Relaxed structures: Immm V3B4(001) on Pnnm FeSe2(010)

8 cells of V3B4(001) on 4 of FeSe2(010), with [010] along [101]; the film is strained by −0.6% and −4.5% in the plane and +1.0% along its normal. The learned potential PET-MAD placed the film on the substrate, for up to three pairs of terminations. DFT then relaxed up to 6 Å on each side of the interface, with the rest of the substrate held and the rest of the film rigid, and the same atoms of each slab alone.

The interface (64 B, 32 Fe, 64 Se and 48 V atoms), relaxed in r2SCAN+rVV10:
208
Lattice="3.5716 4.7704 0 -10.7149 4.7704 0 0 0 48" pbc="T T F"
Se -7.144 3.744 6.534
Se -3.573 3.744 6.534
Se -0.001 3.744 6.534
Se -7.144 8.515 6.534
Fe -5.359 2.478 7.434
Fe -1.788 2.478 7.434
Fe 1.784 2.478 7.434
Fe -5.359 7.248 7.434
Se -0.001 1.02 8.011
Se -7.145 5.79 8.011
Se -3.573 5.79 8.011
Se -0.001 5.79 8.011
Se -5.359 3.416 9.443
Se -1.788 3.416 9.443
Se 1.784 3.416 9.443
Se -5.36 8.186 9.443
Fe -7.145 4.764 10.196
Fe -3.573 4.764 10.196
Fe -0.001 4.764 10.196
Fe -7.145 9.534 10.196
Se -1.788 1.367 10.944
Se -8.931 6.138 10.944
Se -5.36 6.138 10.944
Se -1.788 6.138 10.944
Se -7.143 3.752 12.312
Se -3.572 3.752 12.312
Se 0 3.752 12.312
Se -7.143 8.523 12.312
Fe -5.357 2.385 13.063
Fe -1.786 2.385 13.063
Fe 1.786 2.385 13.063
Fe -5.358 7.156 13.063
Se 0 1.018 13.813
Se -7.143 5.788 13.813
Se -3.572 5.788 13.813
Se 0 5.788 13.813
Se -5.358 3.403 15.185
Se -1.786 3.403 15.185
Se 1.786 3.403 15.185
Se -5.358 8.174 15.185
Fe 0 0 15.935
Fe -7.143 4.77 15.935
Fe -3.572 4.77 15.935
Fe 0 4.77 15.935
Se -1.786 1.367 16.685
Se -8.929 6.137 16.685
Se -5.357 6.137 16.685
Se -1.786 6.137 16.685
Se -7.143 3.752 18.057
Se -3.572 3.752 18.057
Se 0 3.752 18.057
Se -7.143 8.523 18.057
Fe -5.357 2.385 18.808
Fe -1.786 2.385 18.808
Fe 1.786 2.385 18.808
Fe -5.358 7.156 18.808
Se 0 1.018 19.558
Se -7.143 5.788 19.558
Se -3.572 5.788 19.558
Se 0 5.788 19.558
Se -5.358 3.403 20.93
Se -1.786 3.403 20.93
Se 1.786 3.403 20.93
Se -5.358 8.174 20.93
Fe 0 0 21.68
Fe -7.143 4.77 21.68
Fe -3.572 4.77 21.68
Fe 0 4.77 21.68
Se -1.786 1.367 22.43
Se -8.929 6.137 22.43
Se -5.357 6.137 22.43
Se -1.786 6.137 22.43
Se -7.151 3.744 23.79
Se -3.578 3.752 23.791
Se 0.008 3.77 23.798
Se -7.142 8.528 23.797
Fe -1.779 2.413 24.547
Fe -5.368 7.151 24.547
Fe 1.785 2.413 24.553
Fe -1.789 7.153 24.558
Se -0.004 1.037 25.305
Se -7.156 5.781 25.276
Se -3.58 5.794 25.298
Se 0.014 5.825 25.338
Se -1.777 3.494 26.613
Se -5.367 3.4 26.671
Se 1.789 3.503 26.672
Se -5.362 8.155 26.689
Fe 0.001 0.008 27.425
Fe -7.155 4.706 27.39
Fe -3.588 4.729 27.387
Fe 0.011 4.789 27.444
Se -8.937 6.069 28
Se -5.425 6.015 28.07
Se -1.643 1.472 28.314
Se -1.843 6.009 28.278
V -5.698 3.048 29.94
V -1.687 3.577 29.898
V -7.894 4.804 29.933
V 0.545 1.752 29.977
V 2.333 4.186 29.984
V -3.869 5.434 29.973
V 0.097 5.979 29.98
V -6.138 7.224 30.04
B 0.319 3.872 30.645
B -3.683 3.314 30.65
B -9.932 4.494 30.696
B -5.906 5.115 30.709
B -8.143 6.895 30.697
B -4.112 7.515 30.689
B -1.466 1.495 30.768
B -1.895 5.692 30.758
B -0.335 0.604 31.607
B -2.58 2.422 31.587
B 1.439 3.004 31.59
B -4.784 4.211 31.578
B -0.78 4.768 31.583
B -7.025 6.009 31.595
B -3.01 6.609 31.598
B -5.236 8.391 31.607
V -4.572 2.126 32.48
V -0.56 2.709 32.484
V -6.803 3.913 32.475
V -2.791 4.494 32.471
V 1.215 5.086 32.481
V -9.036 5.697 32.48
V -5.014 6.302 32.482
V -7.26 8.087 32.495
B -0.336 0.624 33.348
B -2.569 2.418 33.34
B 1.446 3.01 33.341
B -4.796 4.207 33.335
B -0.783 4.796 33.337
B -7.031 5.994 33.342
B -3.01 6.596 33.343
B -5.243 8.383 33.347
B -1.453 1.522 34.288
B -3.684 3.311 34.29
B 0.333 3.905 34.291
B -9.932 4.504 34.293
B -5.913 5.101 34.288
B -1.897 5.695 34.285
B -8.148 6.89 34.29
B -4.128 7.486 34.293
V 0.558 1.82 34.97
V -5.692 3.013 34.97
V -1.674 3.609 34.97
V 2.344 4.206 34.97
V -7.924 4.802 34.97
V -3.906 5.398 34.97
V 0.112 5.995 34.97
V -6.138 7.187 34.97
V -1.451 1.522 36.615
V -3.684 3.31 36.615
V 0.334 3.907 36.615
V -9.934 4.503 36.615
V -5.916 5.099 36.615
V -1.898 5.696 36.615
V -8.148 6.888 36.615
V -4.13 7.484 36.615
B 0.558 1.819 37.299
B -5.692 3.012 37.299
B -1.674 3.608 37.299
B 2.344 4.204 37.299
B -7.924 4.801 37.299
B -3.906 5.397 37.299
B 0.112 5.993 37.299
B -6.139 7.186 37.299
B -4.576 2.117 38.242
B -0.558 2.713 38.242
B -6.809 3.906 38.242
B -2.791 4.502 38.242
B 1.228 5.099 38.242
B -9.041 5.695 38.242
B -5.023 6.291 38.242
B -7.255 8.08 38.242
V -0.335 0.627 39.075
V -2.567 2.416 39.075
V 1.451 3.012 39.075
V -4.799 4.205 39.075
V -0.781 4.801 39.075
V -7.031 5.993 39.075
V -3.013 6.59 39.075
V -5.245 8.379 39.075
B -4.576 2.117 39.979
B -0.558 2.713 39.979
B -6.809 3.906 39.979
B -2.79 4.502 39.979
B 1.228 5.098 39.979
B -9.041 5.695 39.979
B -5.023 6.291 39.979
B -7.255 8.08 39.979
B 0.558 1.816 40.957
B -5.692 3.009 40.957
B -1.674 3.605 40.957
B 2.344 4.201 40.957
B -7.924 4.798 40.957
B -3.906 5.394 40.957
B 0.112 5.99 40.957
B -6.139 7.183 40.957
V -1.451 1.52 41.497
V -3.684 3.309 41.497
V 0.334 3.905 41.497
V -9.934 4.502 41.497
V -5.916 5.098 41.497
V -1.898 5.694 41.497
V -8.148 6.887 41.497
V -4.13 7.483 41.497

The strained slab of Immm V3B4(001) alone (64 B and 48 V atoms), relaxed in r2SCAN+rVV10:
112
Lattice="3.5716 4.7704 0 -10.7149 4.7704 0 0 0 25.6" pbc="T T F"
V 0.557 1.828 7.057
V -5.693 3.021 7.057
V -1.675 3.617 7.057
V 2.343 4.213 7.057
V -7.926 4.81 7.057
V -3.908 5.406 7.057
V 0.11 6.002 7.057
V -6.14 7.195 7.057
B -1.452 1.53 7.639
B -3.684 3.319 7.639
B 0.334 3.915 7.639
B -9.935 4.511 7.639
B -5.917 5.108 7.639
B -1.899 5.704 7.639
B -8.149 6.897 7.639
B -4.131 7.493 7.639
B -0.336 0.636 8.592
B -2.568 2.425 8.592
B 1.45 3.021 8.592
B -4.8 4.213 8.592
B -0.782 4.81 8.592
B -7.033 6.002 8.592
B -3.015 6.599 8.592
B -5.247 8.388 8.592
V -4.577 2.127 9.49
V -0.559 2.723 9.49
V -6.809 3.915 9.49
V -2.791 4.512 9.49
V 1.227 5.108 9.49
V -9.042 5.704 9.49
V -5.024 6.301 9.49
V -7.256 8.089 9.49
B -0.336 0.636 10.343
B -2.568 2.425 10.343
B 1.45 3.021 10.343
B -4.801 4.213 10.343
B -0.782 4.81 10.343
B -7.033 6.002 10.343
B -3.015 6.599 10.343
B -5.247 8.387 10.343
B -1.452 1.53 11.289
B -3.684 3.319 11.289
B 0.334 3.915 11.289
B -9.935 4.512 11.289
B -5.917 5.108 11.289
B -1.899 5.704 11.289
B -8.149 6.897 11.289
B -4.131 7.493 11.289
V 0.557 1.828 11.975
V -5.693 3.021 11.975
V -1.675 3.617 11.975
V 2.343 4.213 11.975
V -7.926 4.81 11.975
V -3.908 5.406 11.975
V 0.111 6.002 11.975
V -6.14 7.195 11.975
V -1.453 1.53 13.619
V -3.685 3.318 13.619
V 0.333 3.915 13.619
V -9.935 4.511 13.619
V -5.917 5.107 13.619
V -1.899 5.704 13.619
V -8.15 6.896 13.619
V -4.132 7.492 13.619
B 0.557 1.827 14.304
B -5.694 3.02 14.304
B -1.676 3.616 14.304
B 2.342 4.212 14.304
B -7.926 4.809 14.304
B -3.908 5.405 14.304
B 0.11 6.001 14.304
B -6.14 7.194 14.304
B -4.578 2.125 15.246
B -0.56 2.721 15.246
B -6.81 3.914 15.246
B -2.792 4.51 15.246
B 1.226 5.106 15.246
B -9.042 5.703 15.246
B -5.024 6.299 15.246
B -7.257 8.088 15.246
V -0.336 0.635 16.08
V -2.568 2.424 16.08
V 1.45 3.02 16.08
V -4.801 4.212 16.08
V -0.783 4.809 16.08
V -7.033 6.001 16.08
V -3.015 6.598 16.08
V -5.247 8.386 16.08
B -4.578 2.125 16.983
B -0.56 2.721 16.983
B -6.81 3.914 16.983
B -2.792 4.51 16.983
B 1.226 5.106 16.983
B -9.042 5.702 16.983
B -5.024 6.299 16.983
B -7.257 8.088 16.983
B 0.557 1.824 17.962
B -5.694 3.017 17.962
B -1.676 3.613 17.962
B 2.342 4.209 17.962
B -7.926 4.805 17.962
B -3.908 5.402 17.962
B 0.11 5.998 17.962
B -6.14 7.191 17.962
V -1.453 1.528 18.502
V -3.685 3.317 18.502
V 0.333 3.913 18.502
V -9.936 4.51 18.502
V -5.918 5.106 18.502
V -1.899 5.702 18.502
V -8.15 6.895 18.502
V -4.132 7.491 18.502
